Relaxed structures: Nb3Bi on amorphous ZrO2

The learned potential PET-MAD made the oxide and the electrode by melting and quenching. DFT then relaxed the atoms toward forces of 0.1 eV/Å.

A periodic stack of oxide and electrode (Bi14Nb40O84Zr42), relaxed in r2SCAN:
180
Lattice="10.5 0 0 0 10.5 0 0 0 27.0851" pbc="T T T"
O 8.797 0.755 0.116
Zr 4.903 6.142 0.074
Zr 3.984 9.407 0.146
Zr 3.591 2.505 0.196
O 6.79 5.223 0.181
Zr 1.3 5.939 0.328
Zr 9.507 9.274 0.815
O 8.204 7.499 0.92
Zr 10.241 2.344 1.023
Zr 6.926 1.041 1.248
O 0.625 4.252 1.249
O 0.408 7.716 1.241
O 3.564 0.535 1.281
O 0.412 0.342 1.398
O 5.414 2.724 1.391
O 5.14 8.003 1.361
O 8.18 2.802 1.623
O 7.815 9.777 1.949
Zr 6.915 4.387 2.023
O 4.994 5.567 2.043
O 2.788 2.752 2.194
O 2.249 6.081 2.265
O 2.78 8.791 2.276
Zr 2.042 0.196 2.627
Zr 7.244 7.887 2.583
Zr 3.979 7.165 2.933
O 0.148 2.482 3.111
O 7.761 5.896 3.078
O 6.045 0.919 3.153
Zr 0.884 7.568 3.246
Zr 1.505 4.122 3.273
Zr 4.504 2.499 3.439
O 9.069 8.037 3.606
O 0.155 5.712 3.738
O 6.133 3.789 3.83
O 0.757 9.571 3.8
O 5.642 7.753 4.021
O 8.736 0.677 4.165
O 3.082 0.978 4.218
O 3.356 4.119 4.307
O 2.575 7.313 4.502
Zr 9.015 6.237 4.871
Zr 9.752 2.35 5.043
Zr 6.792 0.624 5.055
O 8.746 4.26 5.171
Zr 9.717 9.668 5.213
O 1.027 3.578 5.277
O 5.18 2.033 5.41
O 0.048 7.671 5.663
O 7.707 9.284 5.728
Zr 6.695 3.933 5.757
O 5.22 9.921 5.843
O 7.172 6.252 5.881
O 7.742 2.169 5.994
Zr 3.567 0.583 6.146
O 10.448 0.807 6.072
Zr 5.969 7.941 6.071
Zr 2.781 4.118 6.338
Zr 2.221 7.639 6.445
O 4.899 4.568 6.602
O 4.197 7.365 6.619
O 2.369 9.598 6.678
O 2.822 2.24 7.106
O 1.88 5.739 7.292
Nb 5.262 4.404 8.603
Bi 5.708 1.382 8.731
Bi 9.041 5.34 8.843
Bi 8.818 0.292 9.095
Nb 3.038 2.856 9.129
Nb 1.615 5.232 9.316
Bi 5.433 8.293 9.497
Bi 1.473 0.325 9.872
Nb 7.919 2.857 10.22
Nb 8.292 8.073 10.281
Nb 0.099 3.133 10.462
Nb 3.959 5.79 10.521
Nb 6.711 5.704 10.964
Nb 4.203 0.456 11.15
Nb 5.398 3.229 11.065
Nb 0.178 8.081 11.059
Nb 6.816 0.172 11.499
Nb 2.866 8.186 11.633
Nb 2.719 2.783 11.719
Nb 9.431 5.482 11.809
Nb 9.504 0.213 12.049
Nb 1.554 5.49 12.428
Nb 5.612 8.035 12.419
Nb 8.055 2.773 12.848
Nb 1.732 10.405 12.821
Nb 8.264 8.087 12.987
Nb 4.224 5.302 13.136
Bi 0.247 2.938 13.428
Nb 5.451 2.442 13.529
Nb 6.913 5.267 13.716
Nb 0.421 7.965 13.773
Nb 4.405 10.216 13.772
Nb 7.096 10.451 14.339
Nb 2.888 2.552 14.439
Nb 3.063 7.716 14.426
Nb 9.476 5.517 14.699
Nb 9.769 0.33 14.887
Nb 5.952 7.361 15.104
Nb 1.689 5.114 15.235
Nb 2.031 0.04 15.565
Nb 7.619 3.131 15.567
Nb 4.66 4.576 15.664
Nb 5.149 1.565 16.007
Bi 8.592 8.356 15.956
Nb 0.215 2.576 16.297
Nb 0.878 8.004 16.392
Bi 4.565 9.334 16.743
Bi 7.034 5.672 17.184
Bi 7.778 0.967 17.434
Bi 3.225 6.494 17.357
Bi 2.887 2.753 17.466
Bi 10.292 5.193 17.573
Bi 0.364 0.035 17.921
Nb 5.856 3.244 17.969
O 5.81 3.49 19.983
O 4.627 6.105 19.998
O 10.447 7.368 20.433
O 6.992 8.015 20.438
Zr 6.524 6.077 20.56
O 8.307 4.908 20.734
O 5.143 0.183 20.871
Zr 10.3 5.468 20.871
O 1.395 10.483 20.911
O 1.875 5.166 20.975
O 10.495 3.242 21.203
O 7.445 1.362 21.292
Zr 6.968 9.735 21.403
O 3.276 1.956 21.453
Zr 5.395 2.223 21.459
O 2.695 8.253 21.485
Zr 0.469 8.858 21.532
Zr 3.533 6.324 21.587
Zr 3.219 10.283 21.632
Zr 8.473 3.039 21.729
Zr 1.917 3.339 21.983
O 9.014 9.447 22.068
O 5.626 6.444 22.31
O 6.641 3.682 22.516
O 3.596 4.439 22.671
O 10.173 5.399 22.854
O 5.878 9.306 23.032
O 5.367 1.721 23.481
O 2.655 10.361 23.53
O 9.038 2.803 23.625
O 0.587 8.356 23.557
O 3.499 6.899 23.711
O 1.542 3.336 24.004
Zr 5.634 7.5 24.123
Zr 9.141 9.055 24.143
O 7.801 7.52 24.183
Zr 6.198 3.687 24.515
O 7.673 10.43 24.528
O 10.351 0.368 24.689
Zr 10.014 4.542 24.683
Zr 3.147 4.785 24.679
Zr 5.592 0.29 24.839
Zr 2.275 8.064 24.813
O 7.952 4.87 24.871
O 5.158 5.486 24.96
O 4.386 8.999 25.093
Zr 1.806 0.843 25.162
O 1.526 6.005 25.204
Zr 8.755 1.557 25.258
O 4.281 3.254 25.378
O 6.806 2.144 25.691
O 3.823 0.881 25.883
O 9.839 3.022 26.149
O 6.128 7.452 26.105
O 9.398 8.515 26.064
Zr 8.06 6.626 26.15
O 1.946 9.596 26.153
O 9.912 5.759 26.371
O 3.136 7.379 26.725
O 1.663 2.085 26.783
O 3.156 4.783 26.951
O 5.884 10.41 26.99

A periodic stack of oxide and electrode (Bi14Nb40O84Zr42), relaxed in r2SCAN:
180
Lattice="10.5 0 0 0 10.5 0 0 0 26.7727" pbc="T T T"
O 3.041 0.851 0.257
Zr 9.165 3.249 0.265
O 10.408 4.872 0.811
O 0.355 2.21 0.926
O 2.779 6.444 1.102
O 0.068 7.315 1.059
Zr 8.952 8.659 1.078
O 7.793 4.502 1.157
O 5.728 1.188 1.436
O 8.322 1.724 1.418
O 0.344 9.773 1.442
O 3.236 3.164 1.473
O 5.498 5.475 1.617
Zr 1.943 8.478 1.673
Zr 3.793 1.216 2.095
Zr 3.609 4.997 2.235
Zr 10.24 0.962 2.386
O 8.032 7.369 2.358
O 3.367 9.709 2.506
Zr 0.118 5.858 2.582
O 8.669 9.92 2.807
Zr 7.05 5.13 2.914
Zr 7.092 1.195 3.178
O 1.657 4.681 3.22
O 1.558 1.178 3.361
O 1.406 7.4 3.35
O 6.356 3.308 3.452
O 9.056 5.032 3.548
O 6.322 9.78 3.747
O 4.359 7.403 3.763
O 9.046 1.745 3.853
O 4.484 1.152 4.047
Zr 7.857 8.436 4.148
O 4.057 4.599 4.216
Zr 4.395 9.292 4.334
O 7.026 6.457 4.628
O 9.678 7.661 4.691
Zr 5.243 2.839 5.245
Zr 2.03 4.343 5.196
O 2.441 9.471 5.197
Zr 1.787 1.064 5.337
O 6.925 1.641 5.256
Zr 1.257 7.666 5.429
O 0.62 2.834 5.487
O 0.45 5.629 5.538
Zr 4.805 6.4 5.509
Zr 8.935 5.731 5.588
Zr 9.059 2.099 5.843
O 3.167 2.634 5.794
O 10.492 0.331 5.951
O 2.798 6.287 5.968
O 8.429 3.936 6.119
O 5.198 8.373 6.081
O 5.644 4.636 6.181
O 7.84 8.938 6.245
O 0.304 8.102 7.155
O 8.002 6.412 7.339
Zr 9.38 9.636 7.336
O 8.545 1.073 7.549
Nb 6.525 8.018 7.723
Nb 6.326 5.271 7.994
Bi 3.016 9.804 8.361
Bi 5.788 2.451 8.585
Bi 10.371 3.692 8.83
Nb 3.872 6.949 9.069
Nb 8.998 6.336 9.155
Nb 0.751 7.969 9.278
Nb 8.516 1.265 9.541
Nb 0.535 0.358 10.041
Nb 8.471 8.924 10.228
Nb 5.425 9.18 10.251
Nb 4.024 1.095 10.377
Nb 2.326 3.081 10.356
Nb 4.492 4.601 10.369
Nb 6.462 6.7 10.447
Nb 7.528 3.95 10.502
Nb 1.323 5.681 10.894
Nb 2.381 9.207 11.253
Nb 10.356 3.115 11.753
Nb 4.006 7.057 11.876
Nb 10.499 7.98 11.865
Bi 6.995 0.562 12.046
Nb 8.652 5.938 12.108
Nb 9.909 0.323 12.469
Nb 2.094 1.343 12.519
Nb 4.872 2.54 12.59
Nb 5.882 5.127 12.726
Nb 4.305 10.12 12.93
Nb 2.753 4.28 13.04
Nb 6.696 8.052 12.97
Nb 7.978 3.161 13.328
Nb 10.386 5.187 13.876
Bi 1.947 7.239 14.007
Nb 9.432 7.997 14.327
Nb 1.364 10.064 14.603
Nb 8.466 0.127 14.671
Bi 0.319 2.371 14.735
Nb 7.672 5.681 14.823
Nb 5.967 0.941 14.99
Nb 4.601 6.338 14.96
Nb 3.255 1.641 15.106
Nb 5.223 3.725 15.14
Nb 3.988 8.961 15.373
Nb 6.768 8.466 15.568
Nb 2.065 4.635 15.686
Bi 7.789 2.835 16.417
Bi 9.941 6.034 16.829
Bi 9.907 9.396 16.951
Bi 6.266 5.842 17.426
Bi 3.146 6.719 17.502
Bi 2.546 10.306 17.567
Bi 5.793 10.26 17.611
Bi 3.144 3.031 17.697
O 8.008 8.463 19.517
O 5.467 3.388 19.991
O 8.572 3.419 20.079
Zr 9.851 8.551 20.205
O 1.598 4.51 20.263
O 1.489 8.304 20.366
Zr 6.238 8.721 20.353
Zr 2.396 6.386 20.633
Zr 3.68 3.216 20.804
Zr 10.086 4.389 20.802
O 9.719 6.364 20.783
O 9.727 10.411 20.778
O 4.797 10.195 20.895
O 2.428 1.326 21.053
O 3.93 5.241 21.25
O 3.959 7.789 21.241
Zr 2.875 9.728 21.239
Zr 6.908 3.347 21.346
O 6.699 6.976 21.384
O 7.118 10.016 21.576
O 5.153 2.233 22.192
O 8.519 4.506 22.387
O 9.396 8.401 22.445
O 1.663 6.353 22.526
Zr 8.863 0.007 22.569
O 7.808 1.954 22.62
O 0.373 3.48 22.573
Zr 8.401 6.543 22.583
Zr 5.069 6.605 22.658
O 1.232 9.85 22.665
O 5.941 4.585 22.788
Zr 5.626 0.298 22.856
Zr 1.554 1.464 22.915
O 2.892 3.237 22.915
O 3.577 0.073 23.154
O 5.415 8.569 23.464
O 10.091 1.273 23.562
Zr 0.818 8.012 23.669
O 10.032 6.145 23.846
Zr 9.139 3.109 23.884
Zr 1.698 4.723 23.861
Zr 4.751 3.466 24.052
O 3.843 5.726 24.065
O 7.052 6.698 24.07
O 7.346 10.222 24.161
O 2.736 8.322 24.374
O 5.299 1.538 24.73
O 2.021 1.21 24.872
O 0.352 3.45 25.212
Zr 6.675 8.486 25.161
O 10.342 8.299 25.323
Zr 3.391 10.16 25.263
O 3.017 3.822 25.387
O 1.504 6.108 25.38
O 8.217 2.14 25.53
O 8.574 4.687 25.504
O 5.795 3.999 25.684
Zr 3.337 6.912 25.835
Zr 9.991 6.263 25.949
O 5.282 9.845 25.912
O 5.361 7.043 26.099
Zr 6.685 0.957 26.274
Zr 1.981 2.534 26.44
Zr 6.726 5.493 26.418
O 8.133 7.209 26.429
O 2.868 8.722 26.709
O 7.705 9.767 26.714

A periodic stack of oxide and electrode (Bi14Nb40O84Zr42), relaxed in r2SCAN:
180
Lattice="10.5 0 0 0 10.5 0 0 0 25.9961" pbc="T T T"
O 2.539 2.188 0.068
O 5.232 5.424 0.08
Zr 7.214 9.589 0.095
Zr 7.052 2.219 0.257
O 9.075 3.279 0.306
O 1.255 8.149 0.615
O 0.508 0.813 0.898
O 8.244 0.721 1.016
O 2.469 5.593 0.981
O 9.215 8.944 0.973
O 5.665 0.533 1.064
O 7.517 6.178 1.172
O 3.116 10.416 1.401
O 10.306 5.875 1.612
Zr 5.51 6.812 1.578
O 0.878 3.371 1.726
O 4.081 8.161 1.833
O 6.65 8.602 1.898
O 6.899 3.201 2.016
Zr 2.189 1.688 2.188
O 3.594 3.542 2.203
Zr 9.295 3.888 2.296
Zr 8.903 7.237 2.339
Zr 9.642 0.098 2.42
Zr 2.085 8.685 2.412
Zr 5.014 9.911 2.839
Zr 1.896 4.871 2.938
O 10.445 8.556 3.145
O 1.257 0.092 3.156
Zr 5.328 2.657 3.239
O 9.562 2.095 3.256
O 8.341 5.293 3.339
O 3.862 1.206 3.381
O 5.454 6.131 3.407
O 2.044 6.879 3.476
O 6.285 0.92 3.73
O 0.11 4.48 4.034
O 3.368 9.312 3.998
O 8.696 10.197 4.118
O 1.836 2.401 4.268
O 8.439 7.477 4.389
O 5.917 8.996 4.696
O 2.649 4.912 4.934
Zr 2.303 0.271 5.043
O 5.199 3.46 5.033
Zr 5.896 7.001 5.1
Zr 10.479 2.542 5.175
Zr 9.062 5.597 5.188
Zr 9.957 8.888 5.291
Zr 7.181 10.449 5.402
Zr 2.237 6.948 5.505
O 0.271 0.604 5.609
O 8.711 3.579 5.707
O 1.558 8.905 5.744
O 0.093 6.81 5.806
O 7.107 5.643 6.027
O 4.167 6.977 6.004
Zr 3.189 3.437 6.261
O 3.325 1.411 6.358
O 6.919 1.599 6.47
Zr 6.709 3.537 6.466
O 8.451 9.32 6.499
O 1.107 3.358 6.792
O 4.9 3.973 7.612
Bi 4.325 0.748 8.579
Nb 1.188 4.119 8.677
Bi 8.54 3.983 8.933
Bi 8.11 7.727 8.978
Bi 5.034 7.922 8.985
Nb 3.803 4.973 9.079
Bi 1.55 7.206 9.304
Bi 0.255 0.725 9.576
Nb 5.609 3.208 9.613
Nb 2.691 2.46 10.37
Nb 2.799 9.68 10.58
Nb 6.423 5.889 10.729
Nb 9.757 5.873 10.777
Nb 9.79 8.842 11.044
Nb 0.027 3.136 11.264
Nb 2.004 5.088 11.458
Nb 3.922 7.067 11.515
Bi 5.307 0.92 11.697
Nb 7.075 8.716 11.698
Nb 4.668 4.085 11.982
Nb 8.364 0.754 12.236
Bi 7.921 3.94 12.242
Nb 1.145 0.283 12.463
Nb 1.127 7.64 12.646
Nb 8.608 6.854 12.998
Nb 3.832 9.239 13.134
Bi 2.094 2.834 13.328
Nb 0.073 5.04 13.645
Bi 5.713 6.918 13.835
Nb 9.748 9.58 13.925
Nb 6.602 2.206 14.218
Nb 9.591 2.477 14.164
Nb 2.798 6.609 14.319
Nb 6.445 10.046 14.326
Nb 3.778 0.972 14.717
Nb 7.658 4.839 14.982
Nb 1.816 9.152 15.102
Nb 7.973 8.094 15.381
Nb 10.39 6.829 15.546
Nb 1.859 4.404 15.713
Nb 8.466 0.747 15.818
Nb 0.926 1.199 15.79
Bi 4.868 3.891 15.89
Nb 4.519 9.005 16.152
Nb 10.033 3.818 16.747
Nb 5.484 0.931 16.896
Nb 7.557 3.073 17.097
Bi 2.31 7.262 17.347
Bi 8.104 6.177 17.483
Nb 10.175 9.087 17.499
Nb 7.299 9.65 17.561
Nb 2.335 10.483 17.591
Nb 9.956 1.2 18.233
Bi 1.949 2.918 18.181
O 4.974 1.178 18.835
O 7.491 2.835 19.21
O 5.441 4.702 19.39
Zr 4.63 9.486 19.352
O 10.128 8.111 19.523
O 6.724 9.563 19.564
Zr 3.875 5.764 19.708
O 2.655 10.364 19.744
O 4.583 7.601 20.098
O 0.248 1.303 20.2
Zr 7.4 4.736 20.18
O 9.521 4.747 20.192
Zr 6.061 1.912 20.398
O 2.033 5.216 20.462
Zr 8.241 8.534 20.478
Zr 0.733 9.746 20.459
O 7.059 6.752 20.582
Zr 0.286 6.376 20.73
Zr 0.129 3.223 21.125
O 4.791 0.077 21.177
O 4.505 2.669 21.432
O 1.514 7.911 21.431
Zr 3.02 1.205 21.467
O 9.357 9.951 21.57
O 6.708 3.721 21.696
O 4.182 5.666 21.794
O 9.291 7.205 21.834
O 6.9 1.116 22.102
O 1.921 2.868 22.093
Zr 5.674 7.019 22.077
O 1.799 10.319 22.233
O 9.34 2.511 22.338
O 0.454 5.073 22.353
O 7.067 8.73 22.38
Zr 2.445 4.865 22.702
O 4.348 8.437 22.821
Zr 8.761 0.773 23.068
Zr 5.657 10.109 23.068
O 6.96 6.151 23.337
Zr 2.328 8.476 23.262
Zr 5.5 2.912 23.378
O 4.244 1.132 23.496
Zr 8.757 7.66 23.716
O 3.962 4.068 23.916
O 2.392 6.517 24.029
O 0.359 8.039 24.192
O 10.399 1.146 24.402
O 8.905 9.602 24.447
O 7.081 0.824 24.522
O 7.035 3.615 24.612
O 2.283 9.869 24.79
O 9.345 6.07 24.923
O 1.429 4.289 24.964
O 5.264 9.585 25.01
O 7.234 7.758 25.189
Zr 7.299 5.535 25.257
Zr 0.277 9.748 25.45
O 5.027 2.489 25.626
Zr 0.868 6.342 25.626
Zr 3.987 0.551 25.657
Zr 0.434 2.628 25.662
Zr 3.514 4.121 25.973

A periodic stack of oxide and electrode (Bi14Nb40O84Zr42), relaxed in r2SCAN:
180
Lattice="10.5 0 0 0 10.5 0 0 0 27.101" pbc="T T T"
O 6.262 3.964 0.041
O 2.436 6.029 0.046
Zr 7.931 5.396 0.137
Zr 7.49 8.826 0.102
O 8.278 0.173 0.203
O 8.77 3.186 0.163
Zr 6.976 1.888 0.281
Zr 4.492 5.97 0.428
O 0.126 1.445 0.921
O 0.726 3.923 1.121
O 8.726 7.362 1.073
O 4.132 7.888 1.184
O 0.187 9.228 1.297
O 2.877 0.013 1.382
O 5.462 1.556 1.676
O 3.694 4.381 1.682
O 6.423 9.183 1.905
O 0.734 6.761 1.952
O 8.308 4.747 2.087
O 5.856 6.181 2.096
O 7.862 1.896 2.235
Zr 9.544 3.034 2.174
Zr 1.779 5.079 2.312
Zr 1.206 0.331 2.391
Zr 4.238 2.634 2.816
Zr 5.201 7.874 3.005
Zr 9.832 8.021 2.992
Zr 6.903 0.332 3.177
O 8.711 9.757 3.308
O 2.453 1.814 3.361
O 10.367 1.662 3.524
O 0.141 4.271 3.567
Zr 7.057 5.26 3.567
O 3.338 7.202 3.718
O 5.519 3.886 3.846
O 0.78 9.474 3.926
O 8.338 6.879 4.009
O 2.751 4.28 4.185
O 5.259 1.342 4.306
O 6.035 9.243 4.417
O 5.807 6.58 4.734
O 0.36 6.998 4.663
Zr 1.126 2.833 4.837
O 7.794 1.177 4.954
O 7.988 4.132 4.982
Zr 9.594 0.223 5.066
Zr 2.162 7.997 5.137
Zr 4.117 5.389 5.285
Zr 9.691 5.443 5.43
Zr 6.292 2.7 5.591
O 3.237 9.57 5.719
Zr 7.447 7.855 5.92
O 0.513 1.309 5.956
O 8.939 9.131 6.019
Zr 5.089 10.19 6.041
O 0.468 4.184 6.17
O 2.904 6.569 6.284
O 5.086 4.132 6.401
O 8.492 6.377 6.708
O 5.667 1.382 6.903
O 6.067 8.779 7.005
Bi 1.512 2.097 9.219
Bi 10.218 4.623 9.437
Bi 1.692 8.653 9.455
Bi 5.268 6.606 9.641
Nb 2.719 5.036 10.249
Bi 6.947 3.102 10.258
Bi 8.618 8.976 10.437
Nb 7.928 6.161 10.809
Nb 3.931 2.862 10.864
Nb 2.384 0.355 11.399
Nb 0.709 6.34 11.523
Bi 5.519 0.188 11.577
Nb 9.758 1.302 11.641
Nb 3.343 7.453 11.637
Nb 1.136 3.152 12.103
Nb 8.837 4.238 12.16
Nb 5.395 4.893 12.158
Nb 0.544 9.219 12.162
Nb 6.112 7.864 12.297
Nb 9.025 7.47 13.138
Nb 2.868 4.924 13.206
Nb 3.74 2.035 13.334
Nb 6.88 2.401 13.326
Nb 8.258 10.289 13.282
Nb 3.653 9.455 13.68
Nb 1.001 0.423 14.039
Nb 7.16 5.479 14.044
Nb 1.633 7.485 14.009
Nb 9.497 2.611 14.277
Nb 0.09 5.3 14.294
Nb 4.519 6.85 14.434
Nb 5.806 0.382 14.764
Nb 6.981 8.281 15.05
Nb 1.724 3.118 15.087
Nb 4.685 3.791 15.36
Nb 9.89 8.699 15.462
Nb 3.39 0.974 15.909
Nb 8.439 0.629 16.006
Nb 2.773 5.707 16.169
Nb 8.526 6.259 16.23
Nb 2.065 8.929 16.204
Bi 7.414 3.477 16.258
Nb 0.746 1.051 16.745
Nb 10.285 4.021 16.81
Nb 4.728 9.088 16.781
Bi 5.557 6.218 17.264
Bi 0.542 6.754 17.758
Bi 5.542 1.299 17.879
Bi 2.658 3.216 17.934
Bi 7.781 8.845 17.851
Nb 0.119 9.632 18.355
Bi 9.208 1.814 18.624
Nb 2.76 10.36 18.837
Nb 3.386 7.827 18.956
O 0.913 10.071 20.277
O 3.263 1.037 20.649
O 7.448 6.105 20.623
O 2.447 6.927 20.602
O 0.387 3.115 20.663
O 4.868 7.656 20.698
O 6.362 9.761 20.781
Zr 7.986 0.38 21.015
O 5.139 4.158 21.103
Zr 0.947 1.368 21.273
Zr 1.033 8.252 21.298
O 7.605 2.338 21.351
O 10.425 6.62 21.429
O 2.666 4.396 21.532
Zr 4.418 9.821 21.457
Zr 7.138 4.34 21.567
Zr 6.955 7.719 21.577
Zr 0.653 4.812 21.682
Zr 4.031 5.982 21.66
O 8.678 8.992 21.678
Zr 3.906 2.685 21.862
O 9.729 0.992 22.234
O 2.732 9.121 22.34
O 9.043 4.439 22.497
O 4.774 1.028 22.842
O 5.897 6.144 22.777
O 2.08 1.95 22.857
O 7.446 0.27 23.176
O 5.491 8.786 23.201
O 0.461 8.814 23.319
O 6.758 3.429 23.375
O 3.177 6.646 23.378
O 8.187 7.223 23.537
Zr 8.452 2.119 23.603
O 0.846 4.972 23.666
O 3.943 3.592 23.778
Zr 8.985 9.251 23.787
Zr 9.311 5.532 24.214
Zr 2.424 8.53 24.29
Zr 5.776 0.122 24.55
Zr 5.946 7.188 24.628
O 9.416 0.469 24.833
Zr 2.881 1.892 24.756
O 9.592 3.341 24.763
O 3.5 10.325 24.93
Zr 5.709 3.674 25.038
Zr 2.498 5.423 24.955
O 7.449 5.239 25.136
O 1.226 6.989 25.112
O 7.095 8.958 25.117
O 7.083 1.821 25.269
O 4.621 5.41 25.51
O 4.125 7.904 25.542
O 1.176 1.299 25.723
O 4.684 2.013 25.691
O 2.092 3.607 25.73
O 9.513 8.561 25.959
O 9.814 5.628 26.326
O 1.664 9.101 26.307
Zr 0.241 3.021 26.395
Zr 10.352 10.397 26.553
O 6.442 6.944 26.748
O 5.626 10.217 26.651
Zr 0.469 7.368 27.041
Zr 3.754 9.493 27.016

A periodic stack of oxide and electrode (Bi14Nb40O84Zr42), relaxed in r2SCAN:
180
Lattice="10.5 0 0 0 10.5 0 0 0 26.8621" pbc="T T T"
Zr 1.893 8.071 0.047
O 10.403 8.736 0.054
Zr 1.904 2.802 0.217
Zr 9.504 6.758 0.418
Zr 7.43 3.386 0.558
O 3.152 4.397 0.674
O 0.741 1.05 0.828
O 5.657 10.229 0.858
O 0.89 6.612 1.146
O 3.515 6.888 1.094
O 5.987 7.599 1.169
O 2.827 9.394 1.216
O 3.31 1.644 1.272
O 8.567 5.037 1.351
O 5.834 4.852 1.52
O 0.897 3.832 1.644
O 8.436 10.108 1.568
O 5.988 2.383 1.795
O 8.48 2.335 2.058
O 8.644 7.494 2.142
Zr 2.217 5.466 2.221
Zr 2.06 0.535 2.39
Zr 7.041 6.248 2.439
Zr 4.394 8.472 2.366
Zr 6.883 0.672 2.507
Zr 9.937 3.326 3.007
Zr 9.225 9.117 3.297
Zr 5.294 3.527 3.401
O 3.775 4.923 3.436
O 0.714 9.448 3.412
O 0.804 1.804 3.502
O 5.912 9.61 3.495
O 2.912 7.354 3.569
O 3.446 10.089 3.558
O 5.598 7.126 3.652
O 0.603 5.08 3.814
O 7.103 4.72 3.896
O 8.345 0.266 4.027
O 6.142 1.757 4.277
O 3.676 2.384 4.367
O 8.226 8.052 4.679
O 9.329 2.764 4.841
Zr 2.097 8.798 4.917
Zr 4.24 6.306 5.085
Zr 4.488 0.584 5.229
Zr 6.415 8.502 5.277
O 5.102 4.369 5.493
Zr 0.516 1.583 5.571
O 4.13 8.508 5.596
O 2.066 0.212 5.672
Zr 0.623 5.49 5.744
O 0.886 7.468 5.695
Zr 7.83 1.408 5.782
Zr 7.326 4.921 5.987
O 2.741 5.469 6.123
O 6.331 10.383 6.088
O 1.353 3.286 6.222
Zr 3.432 3.377 6.162
O 6.094 6.645 6.157
O 9.211 5.399 6.268
O 9.534 0.759 6.558
O 7.255 3.095 6.656
O 4.196 1.694 6.817
Bi 3.728 5.376 9.347
Bi 6.351 8.791 9.309
Bi 6.847 1.632 9.534
Bi 7.162 5.397 9.795
Bi 3.392 1.214 9.856
Bi 0.733 4.356 10.138
Bi 10.358 8.251 10.16
Nb 2.614 9.09 10.814
Nb 5.119 3.382 11.029
Nb 8.554 10.493 11.192
Nb 8.897 3.054 11.336
Nb 4.603 7.173 11.51
Nb 0.981 0.769 11.684
Nb 7.68 7.889 11.787
Nb 5.401 10.062 11.806
Nb 9.404 5.758 12.134
Nb 3.148 4.635 12.268
Nb 1.698 6.813 12.257
Nb 3.319 1.789 12.781
Nb 6.746 1.968 12.764
Nb 6.434 5.443 12.793
Nb 0.725 3.299 13.04
Nb 10.416 8.945 13.086
Nb 3.066 9.155 13.383
Nb 9.553 1.303 13.626
Nb 7.673 9.943 13.815
Nb 5.764 8.076 13.978
Nb 8.353 4.017 14.088
Nb 5.177 3.65 14.369
Nb 4.988 0.46 14.545
Nb 3.688 6.283 14.5
Nb 0.577 5.569 14.558
Nb 8.653 7.302 14.587
Nb 1.697 0.665 14.913
Nb 2.757 3.338 15.225
Nb 1.365 8.159 15.294
Nb 7.364 1.767 15.64
Nb 6.273 6.009 15.796
Nb 0.02 2.806 15.858
Nb 9.694 10.1 15.949
Nb 4.122 8.698 16.149
Nb 6.994 9.241 16.522
Bi 8.89 5.098 16.779
Nb 4.581 0.925 16.913
Bi 2.064 5.813 17.178
Nb 10.007 7.762 17.198
Bi 5.382 3.655 17.382
Bi 2.024 2.23 17.903
Bi 1.843 9.603 17.887
Bi 8.863 1.531 18.079
Bi 5.29 7.266 18.3
Nb 8.115 7.022 19.011
Nb 6.189 10.34 19.091
Nb 8.628 9.5 19.361
O 6.133 1.471 20.29
O 9.72 6.374 20.27
O 1.972 7.42 20.524
O 3.109 0.736 20.719
O 8.088 3.943 20.709
O 4.533 5.073 20.67
O 5.048 9.618 20.678
O 1.543 4.391 20.763
O 10.181 2.47 20.923
O 7.139 6.625 20.924
Zr 2.998 9.147 21.015
Zr 1.755 2.244 21.055
Zr 8.04 1.926 21.15
Zr 10.017 4.599 21.238
Zr 6.322 4.825 21.391
O 8.696 9.067 21.406
Zr 2.918 5.847 21.456
Zr 10.472 7.879 21.65
Zr 6.513 8.45 21.628
O 1.067 9.701 21.601
Zr 4.894 1.106 21.955
O 3.527 2.776 22.036
O 4.307 7.567 22.226
O 6.36 2.837 22.304
O 6.601 10.375 22.6
O 9.663 6.281 22.871
O 8.783 1.381 22.991
O 1.694 7.275 23.006
O 3.325 9.859 22.964
O 1.403 1.699 23.109
O 0.169 4.064 23.091
O 2.693 4.941 23.272
O 6.351 5.336 23.31
O 10.127 8.908 23.539
O 7.353 8.007 23.576
Zr 8.382 9.921 23.678
Zr 1.258 10.191 23.652
O 4.792 1.776 24.034
Zr 2.987 2.982 23.997
O 8.272 3.85 24.167
Zr 0.975 5.716 24.177
Zr 3.668 8.061 24.182
Zr 9.877 2.632 24.367
Zr 6.214 3.406 24.367
Zr 8.016 6.121 24.376
O 10.298 0.558 24.907
O 4.373 4.132 25.139
O 2.167 9.166 25.169
O 1.244 3.604 25.277
O 4.864 9.684 25.274
O 5.101 7.186 25.428
O 9.886 5.818 25.494
O 2.48 6.648 25.466
O 2.836 1.595 25.61
O 7.855 10.034 25.639
O 6.736 4.851 25.944
O 6.303 2.188 26.078
O 7.901 7.298 26.093
Zr 4.664 0.952 26.243
O 9.043 2.341 26.317
Zr 6.365 8.693 26.321
Zr 4.691 5.538 26.642
Zr 9.558 0.287 26.818
